Relaxed crystal structures

Mn2Rh4SnGe (P4/mmm), relaxed in r2SCAN:
{"group": "P4/mmm", "cell": {"a": 4.327, "c": 6.204}, "sites": [["Mn", "1a", 0, 0, 0], ["Ge", "1c", 0.5, 0.5, 0], ["Sn", "1b", 0, 0, 0.5], ["Mn", "1d", 0.5, 0.5, 0.5], ["Rh", "4i", 0, 0.5, 0.2387]]}

Mn2Co4GeAs (P4/mmm), relaxed in r2SCAN:
{"group": "P4/mmm", "cell": {"a": 4.034, "c": 5.705}, "sites": [["Mn", "1a", 0, 0, 0], ["Ge", "1c", 0.5, 0.5, 0], ["As", "1b", 0, 0, 0.5], ["Mn", "1d", 0.5, 0.5, 0.5], ["Co", "4i", 0, 0.5, 0.2519]]}

Mn2Co4SiP (P4/mmm), relaxed in r2SCAN:
{"group": "P4/mmm", "cell": {"a": 3.946, "c": 5.585}, "sites": [["Mn", "1a", 0, 0, 0], ["P", "1c", 0.5, 0.5, 0], ["Si", "1b", 0, 0, 0.5], ["Mn", "1d", 0.5, 0.5, 0.5], ["Co", "4i", 0, 0.5, 0.2462]]}

Mn4Co8Si2AsP (P4/mmm), relaxed in r2SCAN:
{"group": "P4/mmm", "cell": {"a": 5.621, "c": 5.614}, "sites": [["As", "1a", 0, 0, 0], ["P", "1c", 0.5, 0.5, 0], ["Si", "2e", 0, 0.5, 0.5], ["Mn", "2f", 0, 0.5, 0], ["Mn", "1b", 0, 0, 0.5], ["Mn", "1d", 0.5, 0.5, 0.5], ["Co", "8r", 0.2542, 0.2542, 0.2499]]}

MnPdPt2 (P4/mmm), relaxed in r2SCAN:
{"group": "P4/mmm", "cell": {"a": 3.899, "c": 3.918}, "sites": [["Mn", "1a", 0, 0, 0], ["Pd", "1c", 0.5, 0.5, 0], ["Pt", "2e", 0, 0.5, 0.5]]}

Mn2Co4SiAs (I41/amd), relaxed in r2SCAN:
{"group": "I4_1/amd", "origin": 1, "cell": {"a": 5.657, "c": 11.308}, "sites": [["Si", "4a", 0, 0, 0], ["As", "4b", 0, 0, 0.5], ["Mn", "8e", 0, 0, 0.2481], ["Co", "16f", 0.2474, 0.25, 0.125]]}

Mn2Co4SiAs (P21/m), relaxed in r2SCAN:
{"group": "P2_1/m", "cell": {"a": 5.647, "b": 6.966, "c": 4.983, "beta": 90.3}, "sites": [["Si", "2e", 0.9006, 0.25, 0.438], ["As", "2e", 0.3952, 0.25, 0.0636], ["Mn", "2e", -0.017, 0.25, 0.9192], ["Mn", "2e", 0.4926, 0.25, 0.5811], ["Co", "4f", 0.1791, 0.034, 0.3359], ["Co", "4f", 0.6887, 0.0381, 0.171]]}
